Relaxed structures from a DFT study of the reaction OH* → H* + O* on Rh(211) precovered with 7.5 O per nm²

They can include metastable forms and reference structures, such as a clean host or a free molecule. Learned potentials proposed many of the starting structures, and made any amorphous part.

A slab (O8Rh72), relaxed in rev-vdW-DF2 with the first 36 atoms held:
80
Lattice="10.4379 0 0 -2.0876 10.227 0 0 0 22.5" pbc="T T F"
Rh 9.394 0.852 6
Rh 7.307 2.557 6
Rh 5.219 4.261 6
Rh 3.131 5.966 6
Rh 1.044 7.67 6
Rh -1.044 9.375 6
Rh 3.479 0 6.778
Rh 1.392 1.704 6.778
Rh -0.696 3.409 6.778
Rh 7.654 5.114 6.778
Rh 5.567 6.818 6.778
Rh 3.479 8.523 6.778
Rh 5.915 0.852 7.556
Rh 3.827 2.557 7.556
Rh 1.74 4.261 7.556
Rh -0.348 5.966 7.556
Rh 8.002 7.67 7.556
Rh 5.915 9.375 7.556
Rh 0 0 8.334
Rh 8.35 1.704 8.334
Rh 6.263 3.409 8.334
Rh 4.175 5.114 8.334
Rh 2.088 6.818 8.334
Rh 0 8.523 8.334
Rh 2.436 0.852 9.112
Rh 0.348 2.557 9.112
Rh 8.698 4.261 9.112
Rh 6.611 5.966 9.112
Rh 4.523 7.67 9.112
Rh 2.436 9.375 9.112
Rh 6.959 0 9.89
Rh 4.871 1.704 9.89
Rh 2.783 3.409 9.89
Rh 0.696 5.114 9.89
Rh -1.392 6.818 9.89
Rh 6.959 8.523 9.89
Rh 7.325 2.557 10.624
Rh 5.204 4.245 10.626
Rh 1.05 7.661 10.64
Rh -1.056 9.368 10.626
Rh 9.395 0.832 10.681
Rh 3.124 5.945 10.698
Rh 3.47 0.003 11.438
Rh 1.372 1.692 11.397
Rh 9.738 3.401 11.431
Rh 7.65 5.122 11.416
Rh 5.546 6.798 11.41
Rh 3.474 8.51 11.416
Rh 5.91 0.873 12.174
Rh 3.818 2.544 12.187
Rh 1.706 4.272 12.196
Rh -0.345 5.978 12.204
Rh 8.002 7.668 12.154
Rh 5.879 9.389 12.187
Rh 6.334 3.411 12.908
Rh 0.03 8.527 12.903
Rh 8.353 1.71 13.015
Rh 4.217 5.014 13.054
Rh 2.035 6.784 13.057
Rh -2.066 10.162 13.083
Rh 2.434 0.869 13.746
Rh 8.647 4.235 13.718
Rh 6.601 5.965 13.732
Rh 0.277 2.506 13.762
Rh 4.471 7.619 13.828
Rh 2.37 9.425 13.803
Rh 7 0.081 14.477
Rh 4.993 2.029 14.625
Rh -1.336 7.147 14.614
Rh 6.816 8.524 14.555
Rh 2.685 3.354 14.671
Rh 0.597 5.19 14.678
O 2.684 7.668 14.69
O 4.57 3.956 14.77
O -1.781 9.08 14.82
O 1.458 1.882 15.193
O 5.766 7.013 15.229
O 5.286 0.261 15.348
O 9.198 5.314 15.29
O 2.058 4.861 15.722
